Relaxed point defects in Y2Ge2O7 (Fd-3m)

Each is one defect in a periodic cell, named by the atoms that it adds and removes. Nearby atoms may have rearranged, and its site needn't be the most stable one. Unless it was free, the lattice is the bulk crystal's, which may come from another functional.

Ge in place of one Y atom (Ge17O56Y15, charge +1), loosely relaxed in r2SCAN:
88
Lattice="0 9.915 0 -9.915 0 0 0 0 9.915" pbc="T T T"
Y -4.921 4.992 0.001
Ge -0.005 4.959 0.003
Ge -4.956 9.909 0.002
Y -7.39 2.524 0.056
Ge -2.494 2.454 0.055
Ge -7.46 7.421 0.055
Y -2.365 7.551 0.138
O -1.244 3.708 0.746
O -6.207 8.671 0.746
O -8.924 0.99 0.863
O -5.762 1.239 1.219
O -3.757 3.26 1.233
O -8.675 4.153 1.22
O -6.655 6.158 1.233
O -3.67 6.244 1.23
O -1.818 1.292 1.339
O -0.751 6.172 1.264
O -8.624 8.099 1.337
O -3.743 9.164 1.264
O -6.217 3.697 1.723
O -1.322 8.593 1.847
Y -0.099 2.37 2.4
Y -7.543 9.818 2.4
Ge -4.971 2.472 2.486
Ge -7.443 4.944 2.486
Y -2.481 4.953 2.49
Y -4.961 7.433 2.488
Ge -0.014 7.423 2.508
Ge -2.493 9.9 2.509
O -3.754 1.229 3.268
O -8.685 6.162 3.266
O -6.221 1.709 3.691
O -8.205 3.696 3.693
O -4.202 3.714 3.722
O -1.22 3.666 3.677
O -6.2 5.714 3.721
O -6.248 8.694 3.677
O -1.262 0.741 3.755
O -1.238 6.638 3.765
O -9.172 8.653 3.755
O -3.277 8.675 3.765
O -8.694 1.222 4.137
O -3.724 6.19 4.207
Y -4.974 0.013 4.912
Ge -7.44 2.475 4.911
Y -2.489 2.476 4.944
Y -9.9 4.938 4.91
Y -7.44 7.426 4.944
Ge -4.961 4.953 4.963
Ge -2.489 7.425 4.975
Ge -0.003 9.912 4.971
O -6.203 3.711 5.713
O -1.239 8.675 5.772
O -6.669 1.244 6.166
O -3.707 1.213 6.211
O -0.76 1.249 6.22
O -8.671 3.245 6.167
O -3.722 4.193 6.207
O -8.702 6.207 6.21
O -5.722 6.193 6.207
O -1.724 6.213 6.237
O -3.702 8.191 6.236
O -8.665 9.155 6.22
O -1.259 3.733 6.674
O -6.181 8.656 6.674
Y -4.943 2.492 7.429
Ge -0.009 2.557 7.377
Y -7.423 4.973 7.43
Y -0.026 7.411 7.446
Ge -7.357 9.906 7.376
Y -2.502 9.891 7.448
Ge -2.493 4.974 7.454
Ge -4.941 7.422 7.454
O -8.649 1.266 8.094
O -3.746 6.169 8.219
O -6.177 0.763 8.649
O -9.151 3.737 8.65
O -6.194 3.721 8.696
O -3.191 3.676 8.668
O -1.243 5.768 8.692
O -6.239 6.724 8.668
O -4.146 8.671 8.692
O -1.069 1.651 8.765
O -8.263 8.846 8.764
O -0.964 8.949 8.872
O -3.686 1.229 9.15
O -8.685 6.229 9.15
Ge -9.638 0.272 9.293

Ge in place of one Y atom (Ge17O56Y15, charge +2, atomic moments summing to 0.9 μB), loosely relaxed in r2SCAN:
88
Lattice="0 9.915 0 -9.915 0 0 0 0 9.915" pbc="T T T"
Y -7.401 2.513 0.044
Ge -2.49 2.462 0.033
Ge -0.004 4.958 -0.001
Ge -7.453 7.425 0.033
Ge -4.956 9.91 -0.001
Y -2.402 7.513 0.058
O -1.245 3.704 0.751
O -6.21 8.67 0.751
O -8.932 0.982 0.87
O -5.757 1.239 1.222
O -3.744 3.24 1.238
O -8.676 4.158 1.222
O -6.674 6.17 1.238
O -3.673 6.242 1.221
O -1.817 1.273 1.333
O -0.756 6.185 1.265
O -8.642 8.099 1.333
O -3.73 9.158 1.265
O -6.209 3.706 1.713
O -1.306 8.608 1.855
Y -0.055 2.388 2.414
Y -7.526 9.86 2.414
Ge -2.526 0.009 2.532
Ge -4.977 2.475 2.489
Ge -7.44 4.938 2.489
Y -2.491 4.947 2.492
Ge -9.905 7.389 2.532
Y -4.968 7.424 2.492
O -3.76 1.237 3.275
O -8.677 6.155 3.275
O -1.264 0.743 3.749
O -6.227 1.707 3.688
O -8.207 3.688 3.688
O -4.202 3.715 3.718
O -1.216 3.667 3.679
O -6.199 5.712 3.718
O -9.172 8.651 3.749
O -6.248 8.698 3.679
O -1.249 6.652 3.751
O -3.263 8.665 3.752
O -8.694 1.22 4.145
O -3.722 6.192 4.205
Y -4.987 0.019 4.928
Ge -7.438 2.476 4.918
Y -9.894 4.929 4.929
Y -2.495 2.482 4.955
Ge -4.962 4.952 4.963
Y -7.433 7.419 4.956
Ge -2.49 7.424 4.984
Ge -0.003 9.911 4.974
O -6.203 3.712 5.71
O -1.24 8.675 5.768
O -6.669 1.242 6.167
O -3.707 1.212 6.215
O -0.763 1.248 6.223
O -8.672 3.245 6.167
O -3.72 4.198 6.207
O -8.702 6.207 6.215
O -5.716 6.194 6.207
O -1.718 6.21 6.228
O -3.705 8.197 6.228
O -8.666 9.152 6.223
O -1.258 3.729 6.676
O -6.185 8.657 6.676
Y -4.951 2.496 7.426
Ge -0.005 2.554 7.379
Y -7.418 4.964 7.426
Ge -2.488 4.971 7.447
Ge -4.943 7.426 7.447
Y -0.024 7.421 7.445
Ge -7.361 9.91 7.379
Y -2.493 9.89 7.446
O -8.648 1.267 8.097
O -3.727 6.188 8.215
O -6.179 0.762 8.652
O -9.152 3.736 8.652
O -6.199 3.716 8.698
O -3.198 3.687 8.669
O -1.243 5.766 8.691
O -6.227 6.717 8.669
O -4.149 8.672 8.691
O -1.077 1.653 8.77
O -8.261 8.838 8.771
O -0.966 8.948 8.893
O -3.683 1.23 9.151
O -8.685 6.232 9.151
Ge -9.638 0.276 9.292
Y -4.928 4.986 9.9
